Relaxed point defects in Sb2Te3 (R-3m)

Each is one defect in a periodic cell, named by the atoms that it adds and removes. Nearby atoms may have rearranged, and its site needn't be the most stable one. Unless it was free, the lattice is the bulk crystal's, which may come from another functional.

One Sb vacancy (Sb23Te36), relaxed in r2SCAN+rVV10:
59
Lattice="12.8512 0 0 2.1419 8.6562 10.333 -19.2768 -6.183 10.333" pbc="T T T"
Te 2.142 1.227 3.668
Te 10.715 1.238 3.667
Te 6.425 1.292 3.699
Te 10.71 3.685 6.645
Te -10.72 -3.698 6.681
Te -6.426 -3.709 6.66
Te -2.131 -3.699 6.665
Te -4.279 0.001 6.673
Te 0 0.001 6.66
Te 4.28 0.004 6.682
Te 2.138 3.692 6.656
Te 6.431 3.672 6.687
Sb -4.253 -4.969 8.34
Sb -8.582 -4.932 8.345
Sb -0.015 2.501 8.337
Sb 6.462 6.119 8.337
Sb 2.151 6.154 8.309
Sb 10.666 6.219 8.288
Sb -6.426 -1.241 8.36
Sb -2.135 -1.24 8.369
Sb 2.136 -1.21 8.376
Sb -12.861 -4.829 8.472
Sb -4.228 2.406 8.452
Sb 4.243 2.41 8.484
Te -8.569 -2.473 10.329
Te -4.286 -2.474 10.326
Te -12.851 -2.434 10.316
Te -6.431 1.23 10.311
Te -2.112 1.219 10.342
Te 2.106 1.211 10.34
Te 0.005 4.941 10.336
Te 4.295 4.947 10.324
Te 8.558 4.959 10.329
Sb -6.424 -3.693 12.31
Sb -6.43 3.689 12.269
Sb -0.008 7.439 12.304
Sb 4.278 7.429 12.301
Sb 8.57 7.441 12.287
Sb -14.99 -3.616 12.397
Sb -10.719 -3.591 12.412
Sb -4.174 -0.053 12.406
Sb -8.666 -0.034 12.421
Sb -2.043 3.653 12.384
Sb 2.041 3.674 12.366
Te -14.952 -1.222 13.978
Te -10.741 -1.217 14.013
Te -6.422 -1.242 14.021
Te 0.003 2.445 13.962
Te -8.59 2.464 14.026
Te -4.25 2.459 14.021
Te -2.157 6.22 13.991
Te 2.142 6.201 13.991
Te 6.434 6.174 13.972
Te -14.986 1.221 16.97
Te -10.72 1.234 16.972
Te -6.431 1.242 16.971
Te -12.858 2.467 20.648
Te -8.565 2.467 20.64
Te -17.129 2.472 20.66
